Relaxed structures: In0.5Ga0.5As/AlAs on In0.25Al0.75As(110)

Each layer is strained to the substrate's lattice, and an alloy is one quasirandom cell.

Bulk In0.5Ga0.5As, strained in its (110) plane (16 As, 8 Ga and 8 In atoms), relaxed in r2SCAN+rVV10:
32
Lattice="8.1614 0 0 0 11.542 0 0 0 8.3881" pbc="T T T"
As 6.119 4.192 0.938
As 2.141 10.088 0.941
In 4.119 5.836 1.013
In 8.118 5.837 1.007
Ga 4.119 11.486 1.012
In 8.125 11.513 1.012
As 2.037 4.315 1.054
As 6.02 9.98 1.051
As 4.083 1.202 3.142
As 8.057 7.316 3.14
In 2.083 2.847 3.188
In 6.082 2.847 3.183
In 2.077 8.728 3.18
Ga 6.083 8.709 3.181
As 0.002 1.316 3.257
As 4.186 7.199 3.252
As 2.145 4.438 5.244
As 6.118 10.086 5.245
Ga 4.122 5.834 5.28
In 8.124 5.845 5.279
Ga 4.114 11.497 5.273
Ga 8.123 11.505 5.278
As 6.017 4.315 5.355
As 2.038 10.195 5.352
As 8.06 1.432 7.225
As 4.084 7.312 7.233
As 4.181 1.317 7.337
Ga 6.08 2.834 7.302
In 2.077 2.854 7.303
As 0.003 7.429 7.339
Ga 2.079 8.729 7.304
Ga 6.088 8.721 7.309

A superlattice of the two layers (32 Al, 64 As, 16 Ga and 16 In atoms), relaxed in r2SCAN:
128
Lattice="8.1614 0 0 0 11.542 0 0 0 32.6379" pbc="T T T"
As 2.038 4.223 0.981
As 6.121 4.18 0.993
In 4.099 5.795 1.048
In 8.14 5.796 1.008
As 2.133 10.049 0.959
Ga 4.096 11.486 1.035
As 6.022 9.979 1.076
In 8.141 11.511 1.052
As 8.058 7.288 3.14
As 4.078 1.173 3.177
In 2.083 2.825 3.177
In 6.078 2.82 3.223
In 2.073 8.706 3.208
Ga 6.082 8.695 3.198
As 0.002 1.296 3.302
As 4.18 7.177 3.277
As 2.145 4.414 5.24
Ga 4.117 5.82 5.312
In 8.122 5.821 5.288
As 6.117 10.056 5.273
Ga 4.11 11.471 5.304
Ga 8.122 11.482 5.319
As 6.011 4.295 5.386
As 2.035 10.166 5.382
As 8.058 1.407 7.268
In 2.075 2.834 7.31
Ga 6.079 2.815 7.334
As 4.081 7.285 7.276
Ga 2.074 8.704 7.337
Ga 6.09 8.693 7.337
As 4.179 1.296 7.361
As 0.002 7.393 7.362
As 6.117 4.164 9.363
In 4.116 5.808 9.448
In 8.117 5.81 9.43
As 2.142 10.059 9.364
Ga 4.118 11.458 9.419
In 8.129 11.489 9.447
As 2.035 4.282 9.462
As 6.023 9.956 9.462
As 4.084 1.165 11.548
In 2.086 2.816 11.6
In 6.084 2.814 11.604
As 8.056 7.289 11.567
In 2.077 8.698 11.605
Ga 6.084 8.687 11.593
As 0.005 1.282 11.701
As 4.189 7.173 11.691
As 2.146 4.418 13.646
Ga 4.124 5.821 13.734
In 8.125 5.823 13.71
As 6.121 10.041 13.665
Ga 4.113 11.466 13.677
Ga 8.125 11.478 13.731
As 6.024 4.289 13.767
As 2.037 10.144 13.793
As 4.174 1.343 15.697
As 8.063 1.382 15.715
In 2.055 2.868 15.728
Ga 6.099 2.853 15.746
As 4.083 7.248 15.741
Ga 6.109 8.675 15.731
As 0.003 7.318 15.842
Ga 2.058 8.685 15.764
As 6.12 4.357 17.719
Al 4.095 5.798 17.739
As 6.116 10.111 17.745
Al 4.096 11.526 17.738
Al 8.144 11.528 17.731
As 2.039 4.437 17.826
Al 8.145 5.803 17.771
As 2.045 10.143 17.75
As 0.001 1.48 19.7
As 4.08 1.486 19.702
Al 2.039 2.906 19.741
Al 6.122 2.902 19.709
As 4.086 7.254 19.724
Al 2.04 8.668 19.723
Al 6.121 8.666 19.735
As 8.156 7.254 19.753
Al 0.002 0.021 21.691
Al 4.08 0.023 21.695
As 2.041 4.361 21.727
As 6.122 4.361 21.699
Al 0.001 5.781 21.72
Al 4.081 5.782 21.701
As 2.042 10.141 21.698
As 6.121 10.148 21.704
As 0.001 1.48 23.677
As 4.082 1.478 23.689
Al 2.042 2.898 23.702
Al 6.121 2.899 23.684
As 0 7.257 23.689
As 4.082 7.255 23.676
Al 2.042 8.676 23.681
Al 6.121 8.679 23.688
Al 0 0.016 25.659
Al 4.083 0.017 25.678
As 2.042 4.37 25.676
As 6.121 4.367 25.664
Al 0 5.788 25.663
Al 4.083 5.789 25.656
As 2.042 10.138 25.664
As 6.122 10.136 25.678
As 0 1.486 27.633
Al 6.123 2.905 27.65
As 0.001 7.245 27.643
As 4.082 7.251 27.636
Al 2.041 8.668 27.643
As 4.083 1.487 27.664
Al 2.041 2.904 27.656
Al 6.123 8.67 27.664
Al 0.001 0.016 29.608
Al 4.081 0.014 29.646
As 2.047 4.358 29.646
As 6.118 4.361 29.642
Al 0.002 5.779 29.623
Al 4.082 5.774 29.607
As 2.042 10.153 29.609
As 6.122 10.152 29.643
As 0 7.327 31.527
As 4.083 7.289 31.53
As -0.001 1.503 31.554
Al 2.058 2.858 31.608
Al 6.108 2.852 31.596
Al 2.058 8.681 31.575
Al 6.105 8.68 31.619
As 4.087 1.426 31.668
